Relaxed structures from a DFT study of the gas-phase addition RuO4 + NH3 → RuO2(NH2O)(OH)

They can include metastable forms and fragments. Learned potentials proposed many of the starting structures.

A free molecule (3 H, 1 N, 4 O and 1 Ru atoms, singlet), relaxed in ωB97X-D3(BJ):
9
pbc="F F F"
Ru -0.562 0.975 -0.045
N 1.263 -0.834 -0.752
H 2.11 -1.011 -0.216
H 1.035 -1.675 -1.278
O 0.235 -0.691 0.199
O -1.679 0.508 1.377
H -1.429 -0.379 1.684
O -1.447 0.954 -1.436
O 0.473 2.153 0.467

A free molecule (3 H, 1 N, 4 O and 1 Ru atoms, triplet), relaxed in ωB97X-D3(BJ):
9
pbc="F F F"
Ru 0.361 0.128 0.423
N -0.634 0.252 -1.462
H -1.112 1.096 -1.767
H -0.495 -0.42 -2.212
O -1.3 -0.336 -0.384
O 0.036 -0.529 2.176
H 0.731 -1.14 2.453
O 1.732 -0.803 0.079
O 0.681 1.751 0.693
